Relaxed structures: Fm-3m ScB12(110) on Fm-3m MgO(100)

2 cells of ScB12(110) on 9 of MgO(100), with [1-12] along [011]; the film is strained by +3.9% and −2.0% in the plane and +0.2% along its normal. The learned potential PET-MAD placed the film on the substrate, for up to three pairs of terminations. DFT then relaxed up to 6 Å on each side of the interface, with the rest of the substrate held and the rest of the film rigid, and the same atoms of each slab alone.

The interface (96 B, 81 Mg, 81 O and 8 Sc atoms), relaxed in r2SCAN+rVV10:
266
Lattice="-8.8772 0 0 -2.9591 -8.8772 0 0 0 40.96" pbc="T T F"
O -10.359 -7.398 6.613
O -7.4 -7.398 6.613
O -4.441 -7.398 6.613
Mg -8.88 -5.918 6.629
Mg -5.921 -5.918 6.629
Mg -2.962 -5.918 6.629
O -7.4 -4.439 6.613
O -4.441 -4.439 6.613
O -1.482 -4.439 6.613
Mg -8.88 -2.959 6.629
Mg -5.921 -2.959 6.629
Mg -2.962 -2.959 6.629
O -7.4 -1.48 6.613
O -4.441 -1.48 6.613
O -1.482 -1.48 6.613
Mg -5.921 0 6.629
Mg -2.962 0 6.629
Mg -0.003 0 6.629
Mg -10.359 -7.398 8.717
Mg -7.4 -7.398 8.717
Mg -4.441 -7.398 8.717
O -8.88 -5.919 8.736
O -5.921 -5.919 8.736
O -2.962 -5.919 8.736
Mg -7.4 -4.439 8.717
Mg -4.441 -4.439 8.717
Mg -1.482 -4.439 8.717
O -8.88 -2.96 8.736
O -5.921 -2.96 8.736
O -2.962 -2.96 8.736
Mg -7.4 -1.48 8.717
Mg -4.441 -1.48 8.717
Mg -1.482 -1.48 8.717
O -5.921 -0.001 8.736
O -2.962 -0.001 8.736
O -0.003 -0.001 8.736
O -10.358 -7.398 10.83
O -7.4 -7.398 10.83
O -4.44 -7.398 10.83
Mg -8.879 -5.918 10.812
Mg -5.92 -5.918 10.812
Mg -2.961 -5.918 10.812
O -7.4 -4.439 10.83
O -4.44 -4.439 10.83
O -1.481 -4.439 10.83
Mg -8.879 -2.959 10.812
Mg -5.92 -2.959 10.812
Mg -2.961 -2.959 10.812
O -7.4 -1.48 10.83
O -4.44 -1.48 10.83
O -1.481 -1.48 10.83
Mg -5.92 0 10.812
Mg -2.961 0 10.812
Mg -0.002 0 10.812
Mg -10.357 -7.398 12.912
Mg -7.398 -7.398 12.912
Mg -4.439 -7.398 12.912
O -8.877 -5.918 12.912
O -5.918 -5.918 12.912
O -2.959 -5.918 12.912
Mg -7.398 -4.439 12.912
Mg -4.439 -4.439 12.912
Mg -1.48 -4.439 12.912
O -8.877 -2.959 12.912
O -5.918 -2.959 12.912
O -2.959 -2.959 12.912
Mg -7.398 -1.48 12.912
Mg -4.439 -1.48 12.912
Mg -1.48 -1.48 12.912
O -5.918 0 12.912
O -2.959 0 12.912
O 0 0 12.912
O -10.357 -7.398 15.005
O -7.398 -7.398 15.005
O -4.439 -7.398 15.005
Mg -8.877 -5.918 15.005
Mg -5.918 -5.918 15.005
Mg -2.959 -5.918 15.005
O -7.398 -4.439 15.005
O -4.439 -4.439 15.005
O -1.48 -4.439 15.005
Mg -8.877 -2.959 15.005
Mg -5.918 -2.959 15.005
Mg -2.959 -2.959 15.005
O -7.398 -1.48 15.005
O -4.439 -1.48 15.005
O -1.48 -1.48 15.005
Mg -5.918 0 15.005
Mg -2.959 0 15.005
Mg 0 0 15.005
Mg -10.357 -7.398 17.097
Mg -7.398 -7.398 17.097
Mg -4.439 -7.398 17.097
O -8.877 -5.918 17.097
O -5.918 -5.918 17.097
O -2.959 -5.918 17.097
Mg -7.398 -4.439 17.097
Mg -4.439 -4.439 17.097
Mg -1.48 -4.439 17.097
O -8.877 -2.959 17.097
O -5.918 -2.959 17.097
O -2.959 -2.959 17.097
Mg -7.398 -1.48 17.097
Mg -4.439 -1.48 17.097
Mg -1.48 -1.48 17.097
O -5.918 0 17.097
O -2.959 0 17.097
O 0 0 17.097
Mg -11.827 -8.874 19.202
Mg -8.88 -8.87 19.178
Mg -5.923 -8.872 19.197
O -10.34 -7.409 19.205
O -7.409 -7.412 19.207
O -4.437 -7.407 19.196
Mg -8.873 -5.921 19.203
Mg -5.922 -5.921 19.198
Mg -2.951 -5.918 19.195
O -10.349 -4.435 19.193
O -7.397 -4.435 19.196
O -4.443 -4.431 19.189
Mg -8.873 -2.953 19.2
Mg -5.927 -2.954 19.196
Mg -2.957 -2.956 19.192
O -7.386 -1.461 19.207
O -4.455 -1.464 19.195
O -1.478 -1.465 19.199
Mg -4.453 -1.491 21.25
O -11.787 -8.861 21.336
Mg -10.351 -7.381 21.312
Mg -7.399 -7.391 21.329
Mg -4.413 -7.378 21.275
O -8.871 -5.959 21.32
O -5.929 -5.929 21.262
O -2.927 -5.929 21.261
Mg -10.358 -4.446 21.284
Mg -7.396 -4.436 21.288
Mg -4.428 -4.431 21.267
O -8.856 -2.94 21.279
O -5.928 -2.897 21.324
O -2.985 -2.927 21.268
Mg -7.405 -1.461 21.322
Mg -1.478 -1.482 21.284
O -3.016 -0.011 21.328
O -5.913 -0.005 21.503
O -4.427 -4.418 23.237
O -4.398 -7.357 23.258
O -10.356 -4.45 23.282
O -7.383 -4.434 23.291
O -1.504 -1.491 23.264
Mg -5.858 -5.871 23.393
Mg -8.944 -2.985 23.407
Mg -2.887 -3.022 23.444
Mg -2.848 -0.009 23.413
O -7.335 -7.341 23.533
Mg -8.842 -5.767 23.512
Mg -3.021 -5.826 23.473
Mg -5.94 -3.103 23.487
Mg -3.116 -8.869 23.566
O -7.466 -1.445 23.619
Mg -8.88 -8.874 23.696
O -10.339 -7.24 23.714
O -4.536 -1.647 23.86
B -7.206 -7.689 25.088
B -7.674 -1.357 25.168
B -10.283 -7.111 25.252
B -4.481 -2.116 25.308
B -4.437 -7.531 25.618
B -5.839 -8.606 25.665
B -4.951 -5.784 25.765
B -1.391 -3.119 25.775
B -8.715 -7.613 25.933
B -7.449 -3.076 25.943
B -2.992 -3.022 25.934
B -8.9 -2.264 25.894
B -10.291 -8.741 25.988
B -8.819 -4.127 25.952
B -5.982 -6.95 26.133
B -4.543 -4.196 26.08
B -5.809 -2.825 26.149
B -2.82 -7.446 26.171
B -9.309 -5.859 26.257
B -3.439 -1.251 26.373
B -2.176 -5.865 26.8
B -5.117 -1.343 26.942
B -3.119 -4.42 26.975
B -9.019 -8.802 27.162
Sc -1.208 -0.635 27.231
Sc -6.945 -5.017 27.265
B -8.543 -2.901 27.646
B -8.553 -7.121 27.681
B -10.631 -8.812 27.805
B -5.647 -7.206 27.848
B -2.639 -2.706 27.752
B -2.66 -7.263 27.898
B -5.592 -2.859 27.904
B -9.7 -5.839 27.955
B -4.583 -4.343 27.954
B -3.696 -1.321 28.041
B -7.165 -7.191 28.645
B -1.19 -2.757 28.621
B -8.13 -1.39 28.641
B -9.998 -7.407 28.746
B -4.116 -7.268 28.724
B -9.172 -4.336 28.697
B -7.062 -2.869 28.698
B -6.214 -8.715 28.777
B -5.082 -5.758 28.762
B -4.09 -2.845 28.805
B -7.584 -4.347 29.544
B -4.625 -8.761 29.566
B -6.642 -5.784 29.579
Sc -2.688 -5.031 29.601
B -0.739 -1.343 29.569
Sc -5.66 -0.762 29.642
B -6.109 -8.765 30.499
B -10.067 -7.29 30.472
B -7.101 -7.274 30.492
B -4.146 -7.321 30.495
B -5.138 -5.826 30.499
B -9.068 -4.327 30.499
B -7.105 -2.883 30.495
B -4.149 -2.852 30.472
B -1.183 -2.836 30.492
B -8.097 -1.388 30.499
B -10.627 -8.813 31.312
B -2.727 -7.353 31.349
B -8.525 -7.232 31.335
B -9.505 -5.772 31.316
B -4.709 -4.374 31.312
B -5.686 -2.914 31.349
B -2.607 -2.794 31.335
B -3.587 -1.334 31.316
B -5.62 -7.298 31.428
B -8.579 -2.859 31.428
B -9.054 -8.777 32.038
B -2.206 -5.79 32.041
Sc -7.108 -5.096 31.968
B -3.136 -4.338 32.038
B -5.165 -1.351 32.041
Sc -1.19 -0.658 31.968
B -10.503 -8.721 33.116
B -8.614 -7.366 33.117
B -2.623 -7.166 33.145
B -9.664 -5.849 33.13
B -4.585 -4.282 33.116
B -2.696 -2.927 33.117
B -5.582 -2.727 33.145
B -3.746 -1.41 33.13
B -5.606 -7.307 33.164
B -8.566 -2.869 33.164
B -10.051 -7.299 33.936
B -4.132 -2.86 33.936
B -6.271 -8.813 33.986
B -7.19 -7.402 34.048
B -5.007 -5.743 33.99
B -9.23 -4.374 33.986
B -1.272 -2.963 34.048
B -7.966 -1.304 33.99
B -4.06 -7.125 34.058
B -7.019 -2.687 34.058
B -4.614 -8.704 34.314
B -6.656 -5.825 34.339
B -7.573 -4.265 34.314
B -0.738 -1.386 34.339
Sc -2.681 -5.042 34.416
Sc -5.64 -0.603 34.416

The strained slab of Fm-3m ScB12(110) alone (96 B and 8 Sc atoms), relaxed in r2SCAN+rVV10:
104
Lattice="-8.8772 0 0 -2.9591 -8.8772 0 0 0 22.4" pbc="T T F"
B -5.305 -7.4 6.333
B -8.878 -2.718 6.336
B -3.868 -6.865 6.524
B -1.436 -3.258 6.525
B -5.216 -5.879 6.92
B -8.962 -4.24 6.917
B -9.718 -7.535 6.995
B -4.461 -2.585 6.991
B -2.401 -6.922 7.27
B -2.902 -3.201 7.271
B -6.556 -6.979 7.408
B -9.64 -5.785 7.416
B -4.538 -4.335 7.421
B -7.624 -3.14 7.406
B -5.826 -8.535 7.476
B -8.351 -1.583 7.477
B -5.89 -3.022 7.65
B -10.785 -8.715 7.705
B -8.29 -7.093 7.659
B -3.393 -1.406 7.703
B -9.013 -8.733 8.085
B -5.164 -1.387 8.084
B -2.136 -5.784 8.627
B -3.163 -4.341 8.624
Sc -7.085 -5.058 8.657
Sc -1.173 -0.626 8.709
B -5.812 -7.537 9.02
B -2.696 -7.472 9.012
B -2.606 -2.653 9.014
B -8.366 -2.583 9.022
B -9.398 -5.746 9.22
B -4.772 -4.379 9.229
B -10.287 -8.645 9.421
B -8.676 -7.451 9.4
B -5.506 -2.675 9.395
B -3.888 -1.474 9.419
B -4.191 -7.389 9.923
B -1.109 -2.739 9.923
B -5.173 -5.899 10.021
B -8.998 -4.225 10.018
B -10.211 -7.027 10.097
B -3.973 -3.086 10.099
B -6.236 -8.867 10.171
B -7.18 -7.365 10.163
B -6.998 -2.76 10.164
B -7.936 -1.256 10.172
B -4.61 -8.788 10.941
B -0.688 -1.339 10.938
B -6.635 -5.811 10.952
B -7.54 -4.315 10.954
Sc -2.651 -5.051 11.117
Sc -5.61 -0.616 11.158
B -6.094 -8.75 11.895
B -10.052 -7.275 11.868
B -7.086 -7.259 11.888
B -4.131 -7.306 11.891
B -5.123 -5.812 11.895
B -9.053 -4.312 11.895
B -7.09 -2.868 11.891
B -4.134 -2.837 11.868
B -1.168 -2.821 11.888
B -8.082 -1.373 11.895
B -10.612 -8.798 12.708
B -2.713 -7.338 12.745
B -8.51 -7.217 12.731
B -9.49 -5.757 12.712
B -4.694 -4.359 12.708
B -5.672 -2.899 12.745
B -2.592 -2.779 12.731
B -3.572 -1.319 12.712
B -5.606 -7.283 12.824
B -8.565 -2.844 12.824
B -9.04 -8.762 13.434
B -2.192 -5.775 13.437
Sc -7.093 -5.081 13.364
B -3.121 -4.323 13.434
B -5.151 -1.336 13.437
Sc -1.175 -0.643 13.364
B -10.488 -8.706 14.512
B -8.6 -7.351 14.513
B -2.608 -7.151 14.541
B -9.649 -5.834 14.526
B -4.57 -4.267 14.512
B -2.682 -2.912 14.513
B -5.567 -2.713 14.541
B -3.731 -1.395 14.526
B -5.592 -7.292 14.56
B -8.551 -2.854 14.56
B -10.036 -7.284 15.332
B -4.118 -2.845 15.332
B -6.256 -8.798 15.382
B -7.175 -7.387 15.444
B -4.992 -5.728 15.386
B -9.215 -4.359 15.382
B -1.257 -2.948 15.444
B -7.951 -1.289 15.386
B -4.045 -7.111 15.454
B -7.004 -2.672 15.454
B -4.599 -8.689 15.71
B -6.641 -5.81 15.735
B -7.558 -4.25 15.71
B -0.723 -1.371 15.735
Sc -2.667 -5.027 15.812
Sc -5.626 -0.588 15.812

The interface (96 B, 81 Mg, 81 O and 8 Sc atoms), relaxed in r2SCAN+rVV10:
266
Lattice="-8.8772 0 0 -2.9591 -8.8772 0 0 0 43.2" pbc="T T F"
O -10.359 -7.398 7.492
O -7.4 -7.398 7.492
O -4.441 -7.398 7.492
Mg -8.88 -5.918 7.508
Mg -5.921 -5.918 7.508
Mg -2.962 -5.918 7.508
O -7.4 -4.439 7.492
O -4.441 -4.439 7.492
O -1.482 -4.439 7.492
Mg -8.88 -2.959 7.508
Mg -5.921 -2.959 7.508
Mg -2.962 -2.959 7.508
O -7.4 -1.48 7.492
O -4.441 -1.48 7.492
O -1.482 -1.48 7.492
Mg -5.921 0 7.508
Mg -2.962 0 7.508
Mg -0.003 0 7.508
Mg -10.359 -7.398 9.596
Mg -7.4 -7.398 9.596
Mg -4.441 -7.398 9.596
O -8.88 -5.919 9.615
O -5.921 -5.919 9.615
O -2.962 -5.919 9.615
Mg -7.4 -4.439 9.596
Mg -4.441 -4.439 9.596
Mg -1.482 -4.439 9.596
O -8.88 -2.96 9.615
O -5.921 -2.96 9.615
O -2.962 -2.96 9.615
Mg -7.4 -1.48 9.596
Mg -4.441 -1.48 9.596
Mg -1.482 -1.48 9.596
O -5.921 -0.001 9.615
O -2.962 -0.001 9.615
O -0.003 -0.001 9.615
O -10.358 -7.398 11.708
O -7.4 -7.398 11.708
O -4.44 -7.398 11.708
Mg -8.879 -5.918 11.691
Mg -5.92 -5.918 11.691
Mg -2.961 -5.918 11.691
O -7.4 -4.439 11.708
O -4.44 -4.439 11.708
O -1.481 -4.439 11.708
Mg -8.879 -2.959 11.691
Mg -5.92 -2.959 11.691
Mg -2.961 -2.959 11.691
O -7.4 -1.48 11.708
O -4.44 -1.48 11.708
O -1.481 -1.48 11.708
Mg -5.92 0 11.691
Mg -2.961 0 11.691
Mg -0.002 0 11.691
Mg -10.357 -7.398 13.791
Mg -7.398 -7.398 13.791
Mg -4.439 -7.398 13.791
O -8.877 -5.918 13.791
O -5.918 -5.918 13.791
O -2.959 -5.918 13.791
Mg -7.398 -4.439 13.791
Mg -4.439 -4.439 13.791
Mg -1.48 -4.439 13.791
O -8.877 -2.959 13.791
O -5.918 -2.959 13.791
O -2.959 -2.959 13.791
Mg -7.398 -1.48 13.791
Mg -4.439 -1.48 13.791
Mg -1.48 -1.48 13.791
O -5.918 0 13.791
O -2.959 0 13.791
O 0 0 13.791
O -10.357 -7.398 15.883
O -7.398 -7.398 15.883
O -4.439 -7.398 15.883
Mg -8.877 -5.918 15.883
Mg -5.918 -5.918 15.883
Mg -2.959 -5.918 15.883
O -7.398 -4.439 15.883
O -4.439 -4.439 15.883
O -1.48 -4.439 15.883
Mg -8.877 -2.959 15.883
Mg -5.918 -2.959 15.883
Mg -2.959 -2.959 15.883
O -7.398 -1.48 15.883
O -4.439 -1.48 15.883
O -1.48 -1.48 15.883
Mg -5.918 0 15.883
Mg -2.959 0 15.883
Mg 0 0 15.883
Mg -10.357 -7.398 17.976
Mg -7.398 -7.398 17.976
Mg -4.439 -7.398 17.976
O -8.877 -5.918 17.976
O -5.918 -5.918 17.976
O -2.959 -5.918 17.976
Mg -7.398 -4.439 17.976
Mg -4.439 -4.439 17.976
Mg -1.48 -4.439 17.976
O -8.877 -2.959 17.976
O -5.918 -2.959 17.976
O -2.959 -2.959 17.976
Mg -7.398 -1.48 17.976
Mg -4.439 -1.48 17.976
Mg -1.48 -1.48 17.976
O -5.918 0 17.976
O -2.959 0 17.976
O 0 0 17.976
O -10.356 -7.396 20.068
O -7.397 -7.395 20.07
O -4.439 -7.398 20.07
Mg -8.88 -5.91 20.069
Mg -5.915 -5.916 20.074
Mg -2.96 -5.909 20.079
O -7.4 -4.434 20.071
O -4.44 -4.433 20.08
O -1.476 -4.43 20.078
Mg -8.876 -2.96 20.073
Mg -5.918 -2.961 20.077
Mg -2.96 -2.964 20.077
O -7.4 -1.49 20.076
O -4.438 -1.488 20.075
O -1.476 -1.487 20.067
Mg -8.873 -0.006 20.068
Mg -5.92 -0.009 20.075
Mg -2.961 -0.002 20.07
Mg -10.354 -7.392 22.14
Mg -7.398 -4.429 22.144
Mg -1.475 -1.488 22.134
O -5.919 -0.006 22.145
Mg -7.413 -7.394 22.154
Mg -4.424 -7.397 22.157
O -8.858 -5.883 22.169
O -5.936 -5.908 22.178
O -2.962 -5.914 22.159
Mg -4.437 -4.436 22.204
Mg -1.485 -4.423 22.208
O -8.875 -2.956 22.242
O -5.941 -2.991 22.208
O -2.937 -2.937 22.199
Mg -7.387 -1.501 22.206
Mg -4.449 -1.494 22.177
O -2.939 -0.012 22.154
O -0.015 -0.03 22.157
Mg -11.742 -8.801 24.206
Mg -5.999 -8.826 24.199
O -10.35 -7.399 24.156
O -7.413 -7.38 24.213
O -4.43 -7.448 24.23
Mg -8.965 -5.984 24.248
Mg -5.84 -6.01 24.249
O -4.408 -1.466 24.202
Mg -8.874 -8.869 24.297
O -4.459 -4.467 24.268
O -1.469 -4.399 24.261
O -7.412 -1.49 24.269
Mg -2.949 -5.939 24.351
Mg -3.009 -3.001 24.362
Mg -5.864 -2.894 24.449
Mg -8.885 -2.943 24.475
O -1.488 -1.354 24.636
O -7.403 -4.55 24.688
Sc -1.361 -0.912 26.634
Sc -7.311 -5.058 26.661
B -3.139 -4.563 26.903
B -2.471 -6.032 26.973
B -5.409 -1.551 26.994
B -6.059 -0.059 26.985
B -3.053 -7.591 27.2
B -8.979 -7.351 27.252
B -9.658 -5.83 27.302
B -6.001 -3.088 27.268
B -9.033 -2.719 27.338
B -3.732 -1.395 27.314
B -6.128 -7.005 27.364
B -3.108 -2.995 27.357
B -10.754 -8.779 27.518
B -4.793 -4.244 27.565
B -6.15 -8.693 27.987
B -4.607 -7.591 28.002
B -9.171 -4.306 28.086
B -7.535 -3.112 28.112
B -7.514 -7.507 28.246
B -10.567 -7.106 28.194
B -5.256 -5.838 28.313
B -1.587 -3.046 28.264
B -4.64 -2.615 28.253
B -8.271 -1.442 28.301
B -6.895 -5.933 29.056
B -1.007 -1.486 29.093
B -1.924 -0.015 29.147
B -7.833 -4.473 29.172
Sc -2.964 -5.069 29.337
Sc -5.996 -0.709 29.354
B -6.462 -8.796 29.914
B -4.473 -7.303 29.893
B -10.472 -7.226 29.913
B -7.53 -7.389 29.97
B -5.401 -5.799 30.04
B -9.404 -4.37 29.962
B -7.447 -2.892 29.951
B -1.602 -2.942 29.997
B -4.554 -2.768 29.953
B -8.384 -1.375 30.045
B -10.89 -8.764 30.836
B -8.953 -7.341 30.835
B -3.078 -7.309 30.816
B -9.881 -5.797 30.809
B -4.964 -4.321 30.845
B -6.043 -2.881 30.839
B -3.031 -2.888 30.849
B -3.96 -1.337 30.809
B -6.025 -7.247 30.868
B -8.985 -2.82 30.9
B -9.37 -8.834 31.735
B -2.531 -5.837 31.736
Sc -7.432 -5.114 31.735
B -3.452 -4.395 31.735
B -5.49 -1.399 31.736
Sc -1.514 -0.675 31.735
B -10.849 -8.776 32.638
B -8.945 -7.392 32.645
B -3.095 -7.372 32.587
B -6.018 -7.235 32.614
B -9.802 -5.803 32.565
B -4.931 -4.338 32.638
B -3.027 -2.953 32.645
B -6.055 -2.934 32.587
B -8.977 -2.796 32.614
B -3.884 -1.365 32.565
B -6.358 -8.817 33.425
B -10.511 -7.14 33.437
B -9.317 -4.379 33.425
B -4.593 -2.702 33.437
B -7.502 -7.449 33.503
B -4.499 -7.385 33.51
B -5.358 -5.809 33.453
B -1.584 -3.01 33.503
B -7.458 -2.947 33.51
B -8.317 -1.37 33.453
Sc -2.936 -5.102 34.152
Sc -5.895 -0.663 34.152
B -7.835 -4.515 34.364
B -1.916 -0.076 34.364
B -6.895 -5.96 34.475
B -0.977 -1.521 34.475
B -10.689 -7.032 35.162
B -5.224 -5.771 35.199
B -4.771 -2.593 35.162
B -8.183 -1.333 35.199
B -7.659 -7.454 35.288
B -1.741 -3.015 35.288
B -6.26 -8.731 35.39
B -9.219 -4.292 35.39
B -4.692 -7.626 35.474
B -7.651 -3.188 35.474
B -9.651 -5.876 35.766
B -3.733 -1.437 35.766
B -10.562 -8.652 35.867
B -3.138 -7.834 35.867
B -9.242 -7.591 35.866
B -6.216 -6.974 35.856
B -4.644 -4.213 35.867
B -6.097 -3.396 35.867
B -3.324 -3.153 35.866
B -9.175 -2.536 35.856

The strained slab of Fm-3m ScB12(110) alone (96 B and 8 Sc atoms), relaxed in r2SCAN+rVV10:
104
Lattice="-8.8772 0 0 -2.9591 -8.8772 0 0 0 22.4" pbc="T T F"
Sc -7.271 -5.212 6.581
Sc -1.352 -0.773 6.581
B -2.447 -6.045 6.746
B -3.099 -4.57 6.711
B -5.406 -1.606 6.746
B -6.058 -0.132 6.711
B -3.044 -7.58 7.049
B -6.003 -3.142 7.049
B -9.662 -5.846 7.122
B -3.744 -1.407 7.122
B -9.049 -7.456 7.184
B -6.111 -7.064 7.212
B -3.131 -3.017 7.184
B -9.07 -2.625 7.212
B -10.69 -8.715 7.352
B -4.772 -4.276 7.352
B -6.184 -8.727 7.873
B -4.587 -7.581 7.885
B -9.144 -4.288 7.873
B -7.546 -3.143 7.885
B -7.522 -7.508 8.085
B -10.571 -7.077 8.057
B -5.25 -5.854 8.14
B -1.604 -3.07 8.085
B -4.653 -2.638 8.057
B -8.209 -1.415 8.14
B -6.889 -5.944 8.883
B -0.971 -1.506 8.883
B -7.825 -4.476 8.977
B -1.907 -0.037 8.977
Sc -2.97 -5.114 9.163
Sc -5.929 -0.676 9.163
B -6.427 -8.811 9.78
B -7.511 -7.393 9.821
B -4.474 -7.339 9.759
B -10.475 -7.209 9.772
B -9.386 -4.373 9.78
B -1.593 -2.954 9.821
B -7.433 -2.9 9.759
B -4.557 -2.771 9.772
B -5.398 -5.811 9.875
B -8.357 -1.373 9.875
B -9.859 -5.791 10.649
B -3.941 -1.352 10.649
B -10.867 -8.767 10.669
B -8.942 -7.345 10.675
B -6.015 -7.258 10.725
B -3.078 -7.331 10.671
B -4.949 -4.328 10.669
B -6.037 -2.892 10.671
B -3.023 -2.907 10.675
B -8.974 -2.82 10.724
B -9.357 -8.842 11.57
B -2.518 -5.845 11.572
Sc -7.419 -5.122 11.57
B -3.439 -4.403 11.57
B -5.478 -1.407 11.572
Sc -1.501 -0.684 11.57
B -3.083 -7.381 12.423
B -6.005 -7.243 12.45
B -9.789 -5.812 12.4
B -6.042 -2.942 12.423
B -8.964 -2.805 12.45
B -3.871 -1.373 12.4
B -10.836 -8.784 12.473
B -8.932 -7.4 12.481
B -4.918 -4.346 12.473
B -3.014 -2.961 12.481
B -6.346 -8.825 13.26
B -7.489 -7.457 13.339
B -4.486 -7.393 13.346
B -10.499 -7.149 13.272
B -5.345 -5.817 13.288
B -9.305 -4.387 13.26
B -7.445 -2.955 13.346
B -1.571 -3.018 13.339
B -4.581 -2.71 13.272
B -8.304 -1.379 13.288
Sc -2.923 -5.11 13.987
Sc -5.882 -0.671 13.987
B -7.822 -4.523 14.2
B -1.904 -0.084 14.2
B -6.883 -5.968 14.311
B -0.965 -1.529 14.311
B -10.676 -7.04 14.998
B -5.211 -5.779 15.034
B -4.758 -2.602 14.998
B -8.17 -1.341 15.034
B -7.646 -7.462 15.123
B -1.728 -3.023 15.123
B -6.247 -8.739 15.226
B -9.207 -4.301 15.226
B -4.679 -7.634 15.31
B -7.638 -3.196 15.31
B -9.639 -5.884 15.601
B -3.721 -1.445 15.601
B -10.549 -8.66 15.703
B -3.126 -7.843 15.702
B -9.229 -7.6 15.702
B -6.203 -6.983 15.692
B -4.631 -4.222 15.703
B -6.085 -3.404 15.702
B -3.311 -3.161 15.702
B -9.162 -2.544 15.692
